Relaxed structures from a DFT study of vanadium (V, which isn't a vacancy) on Au's site in Au (Fm-3m)

They can include metastable forms and reference structures, such as a clean host or a free molecule. Learned potentials proposed many of the starting structures, and made any amorphous part.

A periodic cell (Au107V, net moment 3.1 μB), relaxed in PBEsol:
108
Lattice="0 0 12.2475 12.2475 0 0 0 12.2475 0" pbc="T T T"
Au 0.015 0 0
Au 4.067 0 0
V 8.165 0 0
Au 2.041 2.046 0
Au 6.153 2.012 0
Au 10.177 2.012 0
Au 4.087 4.078 0
Au 8.165 4.098 0
Au 12.243 4.078 0
Au 2.041 6.124 0
Au 6.119 6.124 0
Au 10.211 6.124 0
Au 8.165 8.15 0
Au 4.087 8.17 0
Au 12.243 8.17 0
Au 2.041 10.201 0
Au 6.153 10.235 0
Au 10.177 10.235 0
Au 2.041 0 2.046
Au 6.153 0 2.012
Au 10.177 0 2.012
Au 4.09 2.038 2.038
Au 8.165 2.012 2.012
Au 12.24 2.038 2.038
Au 2.041 4.081 2.041
Au 6.128 4.075 2.038
Au 10.203 4.075 2.038
Au -0.001 6.124 2.041
Au 4.084 6.124 2.041
Au 8.165 6.124 2.046
Au 2.041 8.166 2.041
Au 6.128 8.172 2.038
Au 10.203 8.172 2.038
Au 4.09 10.21 2.038
Au 8.165 10.235 2.012
Au 12.24 10.21 2.038
Au 4.087 0 4.078
Au 8.165 0 4.098
Au 12.243 0 4.078
Au 2.041 2.041 4.081
Au 6.128 2.038 4.075
Au 10.203 2.038 4.075
Au 4.084 4.081 4.081
Au 8.165 4.078 4.078
Au 12.246 4.081 4.081
Au 2.041 6.124 4.082
Au 6.124 6.124 4.081
Au 10.206 6.124 4.081
Au 4.084 8.167 4.081
Au 8.165 8.17 4.078
Au 12.246 8.167 4.081
Au 2.041 10.207 4.081
Au 6.128 10.21 4.075
Au 10.203 10.21 4.075
Au 2.041 0 6.124
Au 6.119 0 6.124
Au 10.211 0 6.124
Au -0.001 2.041 6.124
Au 4.084 2.041 6.124
Au 8.165 2.046 6.124
Au 2.041 4.082 6.124
Au 6.124 4.081 6.124
Au 10.206 4.081 6.124
Au -0.001 6.124 6.124
Au 4.083 6.124 6.124
Au 8.165 6.124 6.124
Au 2.041 8.166 6.124
Au 6.124 8.166 6.124
Au 10.206 8.166 6.124
Au -0.001 10.207 6.124
Au 4.084 10.207 6.124
Au 8.165 10.201 6.124
Au 8.165 0 8.15
Au 4.087 0 8.17
Au 12.243 0 8.17
Au 2.041 2.041 8.166
Au 6.128 2.038 8.172
Au 10.203 2.038 8.172
Au 4.084 4.081 8.167
Au 8.165 4.078 8.17
Au 12.246 4.081 8.167
Au 2.041 6.124 8.166
Au 6.124 6.124 8.166
Au 10.206 6.124 8.166
Au 4.084 8.167 8.167
Au 8.165 8.17 8.17
Au 12.246 8.167 8.167
Au 2.041 10.207 8.166
Au 6.128 10.21 8.172
Au 10.203 10.21 8.172
Au 2.041 0 10.201
Au 6.153 0 10.235
Au 10.177 0 10.235
Au 4.09 2.038 10.21
Au 8.165 2.012 10.235
Au 12.24 2.038 10.21
Au 2.041 4.081 10.207
Au 6.128 4.075 10.21
Au 10.203 4.075 10.21
Au -0.001 6.124 10.207
Au 4.084 6.124 10.207
Au 8.165 6.124 10.201
Au 2.041 8.166 10.207
Au 6.128 8.172 10.21
Au 10.203 8.172 10.21
Au 4.09 10.21 10.21
Au 8.165 10.235 10.235
Au 12.24 10.21 10.21

A periodic cell (Au107V, net moment 3.3 μB), relaxed in RPBE:
108
Lattice="0 0 12.5939 12.5939 0 0 0 12.5939 0" pbc="T T T"
Au 0.018 0 0
Au 4.18 0 0
V 8.396 0 0
Au 2.099 2.105 0
Au 6.33 2.066 0
Au 10.462 2.066 0
Au 4.204 4.192 0
Au 8.396 4.216 0
Au 12.588 4.192 0
Au 2.099 6.297 0
Au 6.291 6.297 0
Au 10.501 6.297 0
Au 4.204 8.402 0
Au 8.396 8.378 0
Au 12.588 8.402 0
Au 2.099 10.489 0
Au 6.33 10.528 0
Au 10.462 10.528 0
Au 2.099 0 2.105
Au 6.33 0 2.066
Au 10.462 0 2.066
Au 4.206 2.095 2.095
Au 8.396 2.066 2.066
Au 12.586 2.095 2.095
Au 2.099 4.197 2.098
Au 6.301 4.19 2.095
Au 10.491 4.19 2.095
Au -0.001 6.297 2.098
Au 4.199 6.297 2.098
Au 8.396 6.297 2.105
Au 2.099 8.397 2.098
Au 6.301 8.404 2.095
Au 10.491 8.404 2.095
Au 4.206 10.499 2.095
Au 8.396 10.528 2.066
Au 12.586 10.499 2.095
Au 4.204 0 4.192
Au 8.396 0 4.216
Au 12.588 0 4.192
Au 2.099 2.098 4.197
Au 6.301 2.095 4.19
Au 10.491 2.095 4.19
Au 4.2 4.196 4.196
Au 8.396 4.192 4.192
Au 12.592 4.196 4.196
Au 2.099 6.297 4.197
Au 6.298 6.297 4.197
Au 10.494 6.297 4.197
Au 4.2 8.398 4.196
Au 8.396 8.402 4.192
Au 12.592 8.398 4.196
Au 2.099 10.496 4.197
Au 6.301 10.499 4.19
Au 10.491 10.499 4.19
Au 2.099 0 6.297
Au 6.291 0 6.297
Au 10.501 0 6.297
Au -0.001 2.098 6.297
Au 4.199 2.098 6.297
Au 8.396 2.105 6.297
Au 2.099 4.197 6.297
Au 6.298 4.197 6.297
Au 10.494 4.197 6.297
Au 4.199 6.297 6.297
Au 8.396 6.297 6.297
Au 12.593 6.297 6.297
Au 2.099 8.397 6.297
Au 6.298 8.397 6.297
Au 10.494 8.397 6.297
Au -0.001 10.496 6.297
Au 4.199 10.496 6.297
Au 8.396 10.489 6.297
Au 4.204 0 8.402
Au 8.396 0 8.378
Au 12.588 0 8.402
Au 2.099 2.098 8.397
Au 6.301 2.095 8.404
Au 10.491 2.095 8.404
Au 4.2 4.196 8.398
Au 8.396 4.192 8.402
Au 12.592 4.196 8.398
Au 2.099 6.297 8.397
Au 6.298 6.297 8.397
Au 10.494 6.297 8.397
Au 4.2 8.398 8.398
Au 8.396 8.402 8.402
Au 12.592 8.398 8.398
Au 2.099 10.496 8.397
Au 6.301 10.499 8.404
Au 10.491 10.499 8.404
Au 2.099 0 10.489
Au 6.33 0 10.528
Au 10.462 0 10.528
Au 4.206 2.095 10.499
Au 8.396 2.066 10.528
Au 12.586 2.095 10.499
Au 2.099 4.197 10.496
Au 6.301 4.19 10.499
Au 10.491 4.19 10.499
Au -0.001 6.297 10.496
Au 4.199 6.297 10.496
Au 8.396 6.297 10.489
Au 2.099 8.397 10.496
Au 6.301 8.404 10.499
Au 10.491 8.404 10.499
Au 4.206 10.499 10.499
Au 8.396 10.528 10.528
Au 12.586 10.499 10.499
